Relaxed structures from a DFT study of Ta on Si's site in SiC (P63mc); 4H polytype, on the Si site with 4 C at 1.88 to 1.89 Å

They can include metastable forms, forms that only their symmetry keeps from distorting, and reference structures, such as a clean host or a free molecule. Many lattices were held, and may come from another functional. Learned potentials proposed many of the starting structures, and made any amorphous part.

A supercell with the defect (80 C, 79 Si and 1 Ta atoms, charge +1), relaxed in r2SCAN:
160
Lattice="-6.1558 10.6622 0 7.6948 -2.6655 -10.0772 -12.3116 -5.3311 0" pbc="T T T"
Si -6.153 -5.315 -10.075
Si -3.094 -5.331 -10.076
Si -0.056 -5.338 -10.074
Si -1.547 -2.664 -10.076
Si 1.52 -2.618 -10.072
Si 4.64 -2.616 -10.073
Si -9.217 -0.003 -10.076
Si -6.161 -0.016 -10.075
Si -3.078 -0.008 -10.075
Si 0.004 0.001 -10.075
Si -4.649 2.619 -10.073
Si -1.506 2.624 -10.072
Si 4.617 2.662 -10.076
Si 0.057 5.326 -10.072
C -6.156 -5.327 -8.187
C -3.082 -5.33 -8.187
C -7.695 -2.666 -8.187
C -4.617 -2.664 -8.188
C -1.54 -2.665 -8.188
C 1.537 -2.661 -8.189
C 4.62 -2.661 -8.189
C -9.23 0 -8.188
C -6.156 -0.003 -8.187
C -3.078 0 -8.188
C 0.001 0.001 -8.188
C 3.077 0.001 -8.19
C -10.772 2.666 -8.19
C -7.696 2.665 -8.19
C -4.62 2.662 -8.19
C -1.536 2.663 -8.189
C 1.54 2.666 -8.189
C -6.162 5.331 -8.19
C 0.006 5.332 -8.189
C -3.078 5.332 -8.105
Si -4.619 -6.219 -7.557
Si -6.155 -3.551 -7.556
Si -3.081 -3.553 -7.557
Si -0.004 -3.552 -7.557
Si -7.695 -0.891 -7.556
Si -4.617 -0.891 -7.556
Si -1.539 -0.888 -7.558
Si 1.537 -0.881 -7.553
Si 4.617 -0.879 -7.555
Si -9.234 1.776 -7.557
Si -6.163 1.771 -7.557
Si -3.078 1.773 -7.557
Si 0.006 1.773 -7.553
Si 3.078 1.777 -7.558
Si -7.704 4.44 -7.557
Si 1.548 4.441 -7.553
Si 0.005 7.111 -7.554
Si -4.644 4.428 -7.538
Si -1.513 4.429 -7.537
Si -3.078 7.139 -7.537
C -7.698 -6.22 -5.665
C -9.238 -3.556 -5.665
C -6.156 -3.553 -5.657
C -3.079 -3.553 -5.659
C -10.772 -0.888 -5.661
C -7.696 -0.889 -5.663
C -4.617 -0.889 -5.658
C -1.539 -0.888 -5.665
C 1.537 -0.888 -5.661
C -12.313 1.777 -5.663
C -9.234 1.777 -5.663
C -6.157 1.778 -5.666
C -3.079 1.781 -5.666
C -0.001 1.777 -5.662
C -10.774 4.442 -5.664
C -7.695 4.442 -5.666
C -4.623 4.439 -5.655
C -1.533 4.441 -5.653
C -6.153 7.106 -5.666
C -3.078 7.115 -5.654
Si -6.159 -5.334 -5.048
Si -7.701 -2.667 -5.048
Si -4.617 -2.665 -5.038
Si -1.534 -2.666 -5.048
Si -12.306 0.002 -5.034
Si -9.233 0.001 -5.039
Si -6.158 0.004 -5.048
Si -3.076 0.005 -5.048
Si 0 0.001 -5.038
Si 3.076 0 -5.039
Si -13.847 2.668 -5.035
Si -10.772 2.665 -5.039
Si -7.696 2.666 -5.041
Si -4.618 2.662 -5.037
Si -1.538 2.664 -5.035
Si 1.538 2.666 -5.039
Si -9.232 5.328 -5.049
Si -6.159 5.331 -5.037
Si -3.078 5.332 -5.039
Si -4.618 8 -5.035
C -9.235 -5.333 -3.151
C -10.777 -2.666 -3.151
C -7.706 -2.67 -3.16
C -6.157 0.01 -3.161
C -3.074 0.011 -3.161
C -7.693 2.666 -3.154
C -12.32 5.322 -3.16
C -9.225 5.324 -3.161
C -6.154 5.33 -3.151
C -3.078 5.33 -3.153
C -7.682 7.993 -3.16
C -4.614 7.995 -3.15
C -4.616 -2.666 -3.115
C -12.311 0.001 -3.148
C -9.234 0 -3.149
C 0 0 -3.149
C -13.851 2.662 -3.15
C -10.772 2.664 -3.15
C -4.617 2.665 -3.15
C -1.539 2.668 -3.15
Si -6.189 -1.758 -2.559
Si -3.042 -1.757 -2.559
Si -10.772 6.178 -2.559
Si -10.772 -4.442 -2.52
Si -7.699 -4.446 -2.526
Si -12.313 -1.775 -2.519
Si -9.244 -1.777 -2.522
Si -13.851 0.885 -2.519
Si -10.773 0.888 -2.518
Si -7.699 0.893 -2.523
Si -4.616 0.892 -2.526
Si -1.532 0.896 -2.521
Si -12.314 3.544 -2.521
Si -9.23 3.546 -2.523
Si -15.386 3.552 -2.519
Si -6.155 3.553 -2.521
Si -3.077 3.554 -2.52
Si -7.69 6.217 -2.526
Si -4.614 6.218 -2.52
Si -6.145 8.886 -2.521
C -6.282 -1.704 -0.672
C -10.771 6.07 -0.673
C -9.104 8.959 -0.672
C -10.771 -4.441 -0.625
C -12.315 -1.771 -0.625
C -9.26 -1.776 -0.626
C -13.853 0.881 -0.625
C -10.775 0.887 -0.624
C -7.707 0.903 -0.626
C -4.615 0.89 -0.628
C -1.522 0.91 -0.625
C -12.321 3.528 -0.624
C -9.225 3.534 -0.626
C -15.381 3.552 -0.625
C -6.155 3.554 -0.625
C -3.078 3.554 -0.625
C -13.851 6.217 -0.628
C -7.69 6.218 -0.628
C -4.613 6.219 -0.624
C -6.127 8.887 -0.625
Ta -10.772 7.994 -0.062
Si -12.304 -5.327 0.001
Si -12.313 0.001 0
Si -4.616 2.674 0
Si -15.396 5.325 0
Si -6.146 5.328 0.001
